Relaxed structures from a DFT study of these cases:
- an O vacancy with added S near the interface of amorphous HfO2 on amorphous InGaZn4O7
- an O vacancy near the interface of amorphous HfO2 on amorphous InGaZn4O7

They can include metastable forms and reference structures, such as a clean host or a free molecule. Learned potentials proposed many of the starting structures, and made any amorphous part.

A periodic cell (Ga11Hf40In11O156SZn44, charge +1, net moment 1 μB), relaxed in r2SCAN:
263
Lattice="11 0 0 0 11 0 0 0 26.5684" pbc="T T T"
O 4.398 8.608 0.135
O 10.947 7.112 0.558
O 2.957 6.466 0.661
In 1.478 2.516 0.844
O 6.778 8.964 0.915
O 9.718 9.493 0.878
Zn 7.342 7.105 1.118
Zn 0.151 10.787 1.052
O 6.18 5.545 1.312
Zn 5.902 1.792 1.431
Zn 2.868 8.362 1.447
O 1.878 9.969 1.421
O 1.292 4.475 1.478
O 5.178 10.976 1.518
In 7.99 10.51 1.586
O 10.86 1.572 2.019
Zn 4.431 6.005 1.97
Zn 3.331 0.056 2.137
Zn 10.165 7.924 2.182
O 7.799 1.443 2.302
O 2.631 1.853 2.47
Zn 5.542 9.142 2.506
O 5.395 3.245 2.572
O 8.9 4.124 2.676
Zn 6.926 4.361 2.694
Ga 9.3 2.36 2.768
O 8.423 7.257 2.79
O 4.245 7.798 2.868
Zn 1.475 5.176 3.22
O 3.455 5.42 3.615
O 7.051 9.957 3.58
Zn 0.988 1.838 3.706
In 3.736 3.211 3.734
O 0.115 6.503 3.651
O 10.265 9.171 3.907
O 3.997 10.574 3.994
In 9.044 5.707 4.12
Zn 5.791 0.24 4.373
O 1.721 3.521 4.436
O 9.959 1.873 4.508
Zn 8.21 8.686 4.452
O 7.089 4.883 4.621
Ga 3.633 7.052 4.591
O 2.197 8.35 4.565
Zn 10.144 10.938 4.706
Ga 0.411 7.952 4.761
O 5.033 2.062 5.028
O 1.282 0.297 5.075
Ga 2.747 10.029 5.157
Zn 6.37 3.364 5.473
O 8.268 7.197 5.68
O 5.05 7.382 5.718
Zn 1.047 4.689 5.904
O 10.047 4.96 5.863
Zn 9.564 3.064 6.092
Zn 6.526 6.141 6.092
O 8.897 10.39 6.094
O 2.375 6.088 6.27
O 6.012 10.849 6.383
Ga 1.194 1.353 6.62
O 0.094 7.93 6.567
O 7.771 2.426 6.727
Zn 5.374 8.988 6.741
Zn 4.677 1.31 6.762
Ga 7.697 0.51 6.918
O 0.461 2.991 6.908
O 5.363 4.505 6.885
O 3.306 9.499 6.875
In 9.466 6.567 7.321
Zn 10.207 9.558 7.34
O 2.857 1.137 7.399
Zn 3.714 5.295 7.46
Zn 1.99 7.649 7.544
O 0.121 0.282 7.682
O 7.632 5.522 8
In 6.593 3.647 8.423
O 6.358 8.351 8.36
Ga 2.667 10.457 8.449
O 5.232 2.022 8.505
O 7.719 0.286 8.733
Zn 0.649 3.907 8.681
O 10.699 5.592 8.73
O 9.431 8.393 8.748
O 3.509 6.886 8.842
O 1.483 9.073 8.837
O 2.611 4.137 8.862
Zn 3.311 2.346 9.203
Ga 0.236 0.925 9.407
Zn 4.633 8.357 9.447
Zn 5.768 0.517 9.564
In 6.72 6.456 9.623
O 4.203 10.253 9.585
O 2.031 0.76 9.824
O 10.681 2.604 9.758
In 7.75 9.343 9.756
O 5.345 4.872 10.075
In 10.967 8.953 10.303
Zn 8.291 1.352 10.439
O 7.358 3.097 10.431
In 3.277 5.486 10.428
O 10.098 10.889 10.369
Ga 10.267 5.944 10.458
O 8.423 6.151 10.885
O 6.014 7.978 10.877
O 4.032 2.079 11.05
O 0.522 7.125 11.093
O 6.916 10.961 11.051
Zn 5.535 3.316 11.369
O 8.912 8.896 11.514
In 3.334 10.969 11.509
Zn 8.402 4.289 11.609
Zn 10.843 2.663 11.687
O 10.406 4.562 11.693
O 1.572 9.791 11.924
O 2.262 4.553 12.042
O 3.652 6.818 12.113
Zn 2.045 7.949 12.193
Zn 9.479 10.646 12.249
O 9.187 1.638 12.295
Zn 2.672 2.629 12.4
Zn 8.242 7.417 12.579
Ga 5.116 7.839 12.575
O 4.672 9.658 12.589
Zn 6.474 10.399 12.804
O 0.942 1.825 13.004
Zn 0.561 5.425 13.049
O 5.092 3.831 13.246
O 6.471 6.871 13.392
O 3.633 0.902 13.463
O 8.218 4.171 13.547
Zn 3.394 5.089 13.616
Zn 1.094 10.852 13.7
O 1.396 7.072 13.787
Ga 8.7 2.433 13.93
O 9.491 6.743 13.923
O 10.189 9.97 13.914
Zn 6.443 4.964 13.985
S 6.758 1.324 14.109
O 7.237 9.29 14.204
Zn 10.795 8.103 14.335
O 2.748 3.219 14.393
O 10.881 4.367 14.618
Zn 4.041 10.215 14.564
O 4.512 8.153 14.73
Hf 4.478 2.282 14.803
O 2.171 9.616 14.846
Hf 0.892 2.639 15.044
O 9.768 1.89 15.316
Hf 9.249 5.328 15.37
Hf 8.742 10.089 15.395
O 3.091 5.71 15.458
Hf 2.57 7.662 15.456
Hf 6.449 7.759 15.521
O 1.158 0.773 15.58
O 7.196 5.84 15.615
O 4.666 0.661 16.056
O 4.979 3.745 16.112
O 0.651 7.87 16.191
O 8.466 8.253 16.187
O 7.578 0.531 16.319
O 8.187 3.774 16.252
O 10.274 9.949 16.62
O 1.744 3.291 16.808
Hf 1.356 10.262 16.901
O 5.35 6.579 17.034
O 5.907 9.123 16.973
Hf 3.308 4.629 17.185
O 9.809 5.992 17.187
O 2.916 8.793 17.195
Hf 8.78 2.105 17.28
Hf 6.576 4.718 17.406
Hf 10.162 7.979 17.549
Hf 5.838 0.074 17.635
O 1.984 0.692 18.114
O 10.213 3.482 18.142
Hf 4.47 7.931 18.206
O 10.233 0.998 18.257
O 7.255 2.918 18.35
O 2.948 6.267 18.33
Hf 0.918 2.285 18.542
O 4.859 4.299 18.534
O 0.346 9.406 18.682
O 7.596 0.374 18.785
O 7.644 5.823 18.754
O 8.756 8.682 18.918
O 4.753 9.911 18.936
O 5.122 1.501 19.195
O 2.31 3.828 19.195
Hf 9.521 5.106 19.223
O 0.271 6.868 19.312
Hf 9.409 10.599 19.549
O 5.625 7.454 19.842
Hf 4.183 3.247 20.111
Hf 1.817 5.68 20.117
Hf 7.196 2.011 20.294
Hf 7.658 7.715 20.307
O 8.613 3.666 20.43
Hf 1.084 8.787 20.421
O 0.63 2.006 20.54
Hf 4.359 10.982 20.546
O 2.748 7.567 20.647
O 2.404 10.32 20.583
O 10.933 4.684 20.744
O 8.976 1.141 20.775
O 8.973 6.42 20.942
O 5.895 3.411 21.116
O 10.879 10.359 21.067
O 3.343 1.671 21.184
O 3.55 4.981 21.204
O 8.352 9.535 21.265
O 6.202 0.494 21.362
Hf 9.996 2.74 21.587
Hf 4.691 7.389 21.69
Hf 1.585 0.728 21.866
O 4.709 9.461 21.887
O 10.956 7.98 22.069
O 6.711 8 22.169
O 1.399 5.928 22.324
Hf 10.2 5.904 22.494
O 5.754 5.884 22.629
O 7.858 2.521 22.668
Hf 6.595 10.052 22.716
O 1.724 3.222 22.944
Hf 9.896 9.864 22.867
O 10.825 1.152 22.95
Hf 6.553 4.07 22.979
O 1.619 9.714 23.017
O 10.297 3.943 23.212
Hf 2.937 4.652 23.157
O 8.274 5.487 23.445
O 3.575 7.295 23.376
Hf 1.541 7.698 23.478
O 4.626 3.481 23.627
O 8.29 10.886 23.554
O 2.362 0.979 23.798
O 8.845 8.259 23.779
Hf 7.108 7.081 24.103
O 5.733 0.592 24.2
Hf 0.533 2.46 24.5
O 10.952 6.716 24.483
O 6.061 8.891 24.504
Hf 7.758 1.503 24.659
O 10.774 9.681 24.758
Hf 4.07 1.88 24.852
Zn 9.142 4.137 24.917
O 2.448 5.679 24.856
O 7.188 3.576 24.971
Hf 1.846 10.421 25.033
O 9.544 2.091 25.117
O 5.599 6.104 25.247
O 2.14 8.399 25.298
Hf 3.913 7.15 25.482
O 2.405 2.918 25.575
O 10.989 4.101 25.746
Hf 9.848 8.099 25.656
O 3.679 0.024 25.764
O 8.184 7.004 25.914
O 0.82 0.888 26.054
Hf 5.566 10.173 26.066
O 7.29 0.375 26.308
Zn 5.914 4.395 26.271
O 5.124 2.591 26.37
Hf 1.092 5.643 26.414

A periodic cell (Ga11Hf40In11O156SZn44, charge +1, net moment 1 μB), relaxed in r2SCAN:
263
Lattice="11 0 0 0 11 0 0 0 26.5684" pbc="T T T"
O 4.388 8.628 0.131
O 10.945 7.128 0.564
O 2.953 6.483 0.653
In 1.453 2.539 0.839
O 6.773 8.982 0.909
O 9.711 9.507 0.88
Zn 0.145 10.8 1.044
Zn 7.334 7.126 1.12
O 6.176 5.565 1.314
Zn 5.902 1.817 1.419
Zn 2.849 8.38 1.414
O 5.179 0.002 1.501
O 1.295 4.498 1.482
O 1.858 9.98 1.458
In 7.984 10.529 1.577
O 10.847 1.586 2.016
Zn 4.419 6.016 1.952
Zn 3.327 0.085 2.1
Zn 10.169 7.941 2.185
O 7.784 1.459 2.31
O 2.618 1.873 2.458
Zn 5.531 9.181 2.492
O 5.381 3.272 2.557
O 8.893 4.136 2.681
Zn 6.918 4.379 2.692
Ga 9.291 2.371 2.768
O 8.423 7.276 2.796
O 4.243 7.823 2.844
Zn 1.476 5.195 3.227
O 3.455 5.451 3.623
O 7.056 9.97 3.575
Zn 0.984 1.847 3.7
In 3.724 3.231 3.718
O 0.114 6.513 3.661
O 10.281 9.173 3.91
O 4.016 10.583 3.941
In 9.037 5.722 4.119
Zn 5.802 0.267 4.357
O 1.712 3.53 4.432
Zn 8.205 8.688 4.441
O 9.952 1.875 4.504
Ga 3.68 7.103 4.547
O 7.076 4.904 4.616
O 2.213 8.352 4.64
Zn 10.155 10.941 4.687
Ga 0.417 7.954 4.774
O 5.022 2.081 5.005
O 1.288 0.313 5.079
Ga 2.773 10.066 5.124
Zn 6.355 3.384 5.471
O 8.254 7.213 5.693
O 5.056 7.419 5.718
Zn 1.018 4.654 5.913
O 10.026 4.964 5.863
Zn 9.545 3.073 6.08
Zn 6.513 6.16 6.086
O 8.916 10.401 6.086
O 2.333 6.019 6.323
O 6.056 10.9 6.372
Ga 1.163 1.349 6.637
O 0.054 7.909 6.574
Zn 4.644 1.309 6.72
O 7.763 2.462 6.708
Zn 5.417 9.031 6.736
O 3.453 9.681 6.811
Ga 7.736 0.557 6.89
O 0.411 2.977 6.925
O 5.371 4.536 6.885
In 9.454 6.549 7.324
Zn 10.179 9.541 7.336
O 2.833 1.225 7.411
Zn 3.697 5.238 7.489
Zn 1.938 7.493 7.554
O 0.14 0.235 7.712
O 7.636 5.541 8.032
In 6.577 3.669 8.435
O 6.39 8.396 8.375
Ga 2.718 10.491 8.389
O 5.218 2.045 8.456
O 7.826 0.336 8.707
Zn 0.631 3.89 8.708
O 10.73 5.617 8.742
O 1.629 9.015 8.707
O 9.505 8.395 8.837
O 2.591 4.116 8.89
O 3.509 6.827 8.866
Zn 3.295 2.332 9.213
Zn 5.76 0.492 9.386
Ga 0.221 0.891 9.439
Zn 4.6 8.34 9.413
O 4.22 10.247 9.538
In 6.691 6.459 9.641
In 7.809 9.386 9.715
O 2.023 0.689 9.818
O 10.669 2.566 9.771
O 5.353 4.822 10.094
In 0.253 8.976 10.214
O 7.375 3.151 10.412
O 10.163 10.733 10.4
Zn 8.197 1.386 10.484
In 3.314 5.432 10.47
Ga 10.25 5.989 10.455
O 8.418 6.224 10.901
O 5.861 7.882 10.867
O 6.794 10.995 10.899
O 4.002 2.075 11.056
O 0.431 7.19 11.176
Zn 5.57 3.227 11.433
In 3.441 10.945 11.497
Zn 8.383 4.332 11.617
Zn 10.803 2.686 11.702
O 10.376 4.585 11.673
O 8.369 9.126 11.772
O 1.678 9.727 11.872
O 2.201 4.527 12.041
O 9.178 1.602 12.245
O 3.629 6.745 12.201
Zn 2.047 7.899 12.283
Zn 9.587 10.637 12.261
Zn 2.63 2.603 12.392
Zn 8.258 7.39 12.601
Ga 5.083 7.81 12.605
O 4.772 9.651 12.596
Zn 6.704 10.207 12.624
O 0.899 1.805 12.988
Zn 0.494 5.416 13.083
O 5.035 3.923 13.255
S 6.479 1.51 13.433
O 6.499 6.941 13.438
O 3.481 0.83 13.477
O 8.172 4.147 13.541
Zn 3.337 5.08 13.624
Zn 1.215 10.849 13.688
O 1.367 7.029 13.847
Ga 8.532 2.353 13.884
O 9.515 6.697 13.903
O 10.247 9.951 13.909
Zn 6.415 5.011 13.993
O 7.141 9.502 14.339
O 2.724 3.17 14.386
Zn 10.773 8.099 14.381
Zn 4.114 10.178 14.545
O 10.828 4.294 14.62
O 4.507 8.124 14.743
Hf 4.465 2.229 14.799
O 2.206 9.587 14.856
Hf 0.871 2.594 15.013
O 9.614 1.716 15.225
Hf 9.22 5.291 15.369
Hf 8.774 10.23 15.4
O 3.07 5.68 15.471
Hf 2.576 7.642 15.501
O 1.102 0.743 15.581
O 7.191 5.846 15.627
Hf 6.455 7.79 15.561
O 4.702 0.628 16.02
O 4.955 3.69 16.106
O 8.472 8.31 16.122
O 8.156 3.739 16.224
O 0.651 7.905 16.219
O 7.58 0.52 16.414
O 10.263 9.967 16.656
O 1.717 3.253 16.787
Hf 1.344 10.234 16.899
O 5.356 6.59 17.041
O 5.896 9.108 17.021
Hf 3.28 4.582 17.176
O 9.784 6.01 17.153
O 2.914 8.782 17.222
Hf 8.719 2.079 17.269
Hf 6.557 4.707 17.409
Hf 10.123 7.996 17.538
Hf 5.867 0.072 17.639
O 1.944 0.678 18.109
O 10.207 3.498 18.103
Hf 4.467 7.932 18.231
O 10.176 1.014 18.28
O 2.923 6.241 18.302
O 7.228 2.899 18.354
Hf 0.886 2.278 18.529
O 4.843 4.299 18.524
O 7.645 5.791 18.738
O 0.332 9.386 18.692
O 7.543 0.352 18.911
O 8.727 8.682 18.915
O 4.754 9.906 18.958
O 5.095 1.501 19.196
O 2.296 3.812 19.176
Hf 9.529 5.103 19.203
O 0.239 6.835 19.297
Hf 9.375 10.605 19.571
O 5.632 7.433 19.853
Hf 4.175 3.239 20.104
Hf 1.814 5.679 20.086
Hf 7.195 2.002 20.324
Hf 7.651 7.718 20.323
O 8.622 3.652 20.415
Hf 1.079 8.793 20.423
O 0.62 2.006 20.536
Hf 4.352 10.988 20.549
O 2.755 7.569 20.6
O 2.395 10.322 20.583
O 10.928 4.678 20.747
O 8.976 1.133 20.829
O 8.96 6.413 20.937
O 5.883 3.423 21.113
O 10.873 10.362 21.073
O 3.325 1.677 21.186
O 3.53 4.978 21.192
O 8.344 9.531 21.28
O 6.17 0.515 21.405
Hf 9.998 2.746 21.585
Hf 4.679 7.399 21.69
Hf 1.575 0.731 21.86
O 4.7 9.462 21.891
O 10.938 7.988 22.075
O 6.7 8.003 22.179
O 1.39 5.95 22.315
Hf 10.197 5.902 22.477
O 5.725 5.893 22.638
O 7.835 2.534 22.67
Hf 6.577 10.056 22.73
O 1.708 3.24 22.946
Hf 9.881 9.881 22.869
O 10.822 1.155 22.961
Hf 6.532 4.082 22.976
O 1.617 9.718 23.016
Hf 2.925 4.668 23.145
O 10.284 3.95 23.218
O 8.262 5.501 23.437
O 3.552 7.315 23.37
Hf 1.516 7.706 23.489
O 4.61 3.49 23.625
O 8.274 10.9 23.558
O 2.358 0.992 23.792
O 8.824 8.283 23.797
Hf 7.102 7.087 24.109
O 5.716 0.594 24.22
Hf 0.522 2.474 24.498
O 10.936 6.72 24.493
O 6.037 8.893 24.508
Hf 7.748 1.522 24.655
O 2.438 5.698 24.849
O 10.769 9.686 24.756
Hf 4.053 1.895 24.854
Zn 9.131 4.156 24.916
O 7.177 3.594 24.972
Hf 1.834 10.436 25.02
O 9.533 2.106 25.118
O 5.588 6.117 25.253
O 2.128 8.415 25.307
Hf 3.908 7.173 25.469
O 2.391 2.931 25.576
Hf 9.835 8.109 25.659
O 3.657 0.041 25.775
O 10.979 4.111 25.758
O 8.178 7.003 25.921
O 0.809 0.897 26.052
Hf 5.556 10.196 26.059
O 7.285 0.397 26.308
Zn 5.906 4.412 26.27
O 5.111 2.613 26.367
Hf 1.084 5.658 26.41

A periodic cell (Ga11Hf40In11O156SZn44, charge +1, net moment 1 μB), relaxed in r2SCAN:
263
Lattice="11 0 0 0 11 0 0 0 26.5684" pbc="T T T"
O 4.389 8.619 0.13
O 10.938 7.115 0.561
O 2.944 6.483 0.675
In 1.43 2.527 0.849
O 6.75 8.969 0.934
O 9.704 9.49 0.879
Zn 0.121 10.796 1.042
Zn 7.344 7.122 1.136
O 6.171 5.569 1.331
O 1.882 9.995 1.3
Zn 5.937 1.787 1.431
O 5.171 0 1.499
O 1.276 4.487 1.479
Zn 2.862 8.38 1.463
In 7.985 10.491 1.615
O 10.831 1.57 2.013
Zn 4.419 6.025 1.986
Zn 3.316 0.074 2.102
Zn 10.155 7.921 2.191
O 7.782 1.438 2.313
O 2.607 1.858 2.459
O 5.355 3.259 2.5
Zn 5.524 9.144 2.534
O 8.87 4.124 2.681
Zn 6.895 4.364 2.716
Ga 9.28 2.364 2.784
O 8.414 7.265 2.793
O 4.219 7.807 2.877
Zn 1.466 5.184 3.223
O 3.453 5.414 3.612
O 0.104 6.507 3.643
O 7.038 9.958 3.585
Zn 0.974 1.848 3.706
In 3.725 3.212 3.724
O 10.272 9.179 3.89
O 3.983 10.58 3.956
In 9.022 5.719 4.126
Zn 5.775 0.252 4.364
O 1.714 3.528 4.426
O 9.961 1.875 4.508
O 2.189 8.358 4.544
Zn 8.217 8.733 4.517
O 7.058 4.888 4.62
Ga 3.607 7.034 4.626
Zn 10.169 10.939 4.713
Ga 0.406 7.954 4.755
O 5.037 2.08 4.999
O 1.28 0.3 5.061
Ga 2.749 10.033 5.143
Zn 6.385 3.365 5.516
O 8.265 7.196 5.677
O 5.055 7.379 5.706
Zn 1.043 4.702 5.898
O 10.042 4.964 5.852
Zn 9.57 3.069 6.107
Zn 6.521 6.139 6.124
O 8.889 10.349 6.056
O 2.394 6.099 6.242
O 6.007 10.855 6.355
Ga 1.196 1.365 6.609
O 0.096 7.924 6.556
Zn 4.681 1.327 6.747
O 7.779 2.412 6.696
Zn 5.371 8.987 6.732
Ga 7.706 0.5 6.883
O 0.475 3.01 6.898
O 5.352 4.486 6.902
O 3.313 9.496 6.852
In 9.461 6.569 7.323
Zn 10.231 9.562 7.342
O 2.86 1.13 7.361
Zn 3.709 5.294 7.478
O 0.08 0.321 7.648
Zn 1.989 7.647 7.55
O 7.616 5.522 7.977
O 6.356 8.338 8.333
Ga 2.678 10.463 8.432
O 5.224 1.996 8.506
In 6.558 3.647 8.475
O 7.736 0.27 8.687
Zn 0.679 3.921 8.683
O 10.713 5.598 8.714
O 9.442 8.384 8.726
O 3.503 6.877 8.844
O 1.458 9.1 8.792
O 2.636 4.141 8.863
Zn 3.325 2.349 9.221
Ga 0.236 0.941 9.386
Zn 4.634 8.352 9.433
Zn 5.791 0.466 9.514
In 6.713 6.442 9.619
O 4.197 10.246 9.571
In 7.772 9.318 9.73
O 2.037 0.767 9.788
O 10.723 2.627 9.754
O 5.375 4.838 10.103
In 10.979 8.966 10.303
O 10.102 10.897 10.335
Zn 8.275 1.322 10.435
O 7.399 3.089 10.402
Ga 10.281 5.949 10.444
In 3.323 5.466 10.457
O 6.018 7.977 10.849
O 8.43 6.158 10.86
O 6.936 10.873 10.98
O 4.003 2.105 11.077
O 0.533 7.132 11.075
In 3.326 0.003 11.507
Zn 5.602 3.21 11.516
O 8.965 8.893 11.495
Zn 8.402 4.292 11.599
Zn 10.824 2.68 11.685
O 10.396 4.58 11.692
O 1.566 9.811 11.906
O 2.224 4.599 12.049
O 3.658 6.867 12.088
Zn 2.049 7.971 12.171
Zn 9.509 10.653 12.233
O 9.2 1.63 12.263
Zn 2.653 2.685 12.416
Zn 8.28 7.421 12.541
Ga 5.126 7.884 12.544
O 4.667 9.693 12.576
Zn 6.46 10.474 12.795
O 0.924 1.866 13.014
Zn 0.544 5.463 13.047
O 4.986 4.073 13.25
S 6.488 1.655 13.442
O 6.513 6.983 13.386
O 3.509 0.904 13.494
O 8.235 4.222 13.552
Zn 3.362 5.163 13.633
Zn 1.125 10.908 13.701
O 1.394 7.119 13.78
Ga 8.548 2.408 13.866
Zn 6.449 5.047 13.942
O 9.508 6.77 13.913
O 10.207 10.019 13.912
O 7.196 9.439 14.244
Zn 10.785 8.159 14.319
O 2.738 3.241 14.413
O 10.892 4.404 14.641
Zn 4.054 10.246 14.556
O 4.499 8.18 14.731
Hf 4.483 2.298 14.795
O 2.167 9.678 14.881
Hf 0.882 2.669 15.024
O 9.643 1.859 15.237
Hf 9.241 5.346 15.346
Hf 2.559 7.702 15.446
Hf 8.734 10.204 15.385
O 3.049 5.746 15.495
Hf 6.461 7.816 15.495
O 1.07 0.819 15.622
O 7.192 5.887 15.599
O 4.704 0.69 16.027
O 4.974 3.755 16.123
O 0.634 7.927 16.184
O 8.454 8.324 16.161
O 8.168 3.82 16.26
O 7.594 0.545 16.39
O 10.246 9.998 16.64
O 1.739 3.302 16.821
Hf 1.322 10.272 16.889
O 5.363 6.595 17.034
O 5.89 9.139 16.969
Hf 8.752 2.118 17.219
Hf 3.299 4.632 17.179
O 9.781 6.033 17.178
O 2.894 8.784 17.212
Hf 6.56 4.743 17.386
Hf 10.11 8.024 17.504
Hf 5.871 0.087 17.607
O 1.949 0.689 18.129
O 10.221 3.518 18.113
Hf 4.474 7.955 18.186
O 10.168 1.04 18.292
O 7.23 2.885 18.322
O 2.949 6.256 18.364
Hf 0.901 2.292 18.532
O 4.859 4.307 18.543
O 0.311 9.411 18.674
O 7.643 5.828 18.781
O 7.531 0.313 18.907
O 8.743 8.666 18.94
O 4.759 9.918 18.935
O 5.103 1.509 19.205
O 2.306 3.809 19.221
Hf 9.533 5.105 19.206
O 0.274 6.866 19.346
Hf 9.372 10.606 19.555
O 5.61 7.439 19.839
Hf 4.18 3.237 20.097
Hf 1.829 5.681 20.106
Hf 7.19 1.986 20.256
Hf 7.646 7.664 20.291
O 8.608 3.635 20.41
Hf 1.058 8.769 20.39
O 0.62 1.999 20.549
Hf 4.355 10.975 20.54
O 2.397 10.299 20.585
O 10.925 4.676 20.748
O 2.728 7.57 20.681
O 8.953 1.12 20.833
O 8.952 6.386 20.988
O 5.898 3.389 21.122
O 10.872 10.347 21.072
O 3.328 1.659 21.194
O 3.578 5.01 21.201
O 8.339 9.517 21.295
O 6.177 0.505 21.397
Hf 9.985 2.728 21.579
Hf 4.681 7.374 21.673
Hf 1.576 0.705 21.849
O 4.711 9.441 21.884
O 10.955 7.977 22.071
O 6.705 7.971 22.16
O 1.396 5.922 22.335
Hf 10.229 5.889 22.49
O 5.767 5.87 22.642
O 7.888 2.535 22.738
Hf 6.613 10.022 22.677
Hf 9.898 9.834 22.86
O 10.836 1.16 22.971
O 1.782 3.253 23.002
Hf 6.532 4.045 22.958
O 1.61 9.725 23.045
O 10.33 3.93 23.207
Hf 2.98 4.703 23.156
O 3.573 7.249 23.378
O 8.272 5.415 23.532
Hf 1.547 7.708 23.463
O 4.636 3.477 23.632
O 8.292 10.852 23.579
O 2.367 0.974 23.802
O 8.857 8.21 23.763
Hf 7.103 7.075 24.099
O 5.739 0.615 24.223
Hf 0.567 2.468 24.489
O 10.973 6.71 24.492
O 6.078 8.892 24.497
Hf 7.749 1.454 24.661
Hf 4.04 1.853 24.79
O 10.761 9.671 24.768
Zn 9.14 4.103 24.876
O 2.473 5.65 24.89
O 7.136 3.525 25.024
O 9.523 2.148 25.133
Hf 1.834 10.414 25.064
O 5.596 6.109 25.256
O 2.142 8.389 25.289
Hf 3.901 7.15 25.494
O 2.457 2.874 25.63
O 0.018 4.089 25.742
Hf 9.844 8.086 25.657
O 3.686 0.034 25.757
O 8.162 7.023 25.924
O 0.785 0.901 26.033
Hf 5.57 10.166 26.067
O 7.302 0.359 26.326
O 5.216 2.625 26.341
Zn 5.924 4.455 26.297
Hf 1.091 5.654 26.417
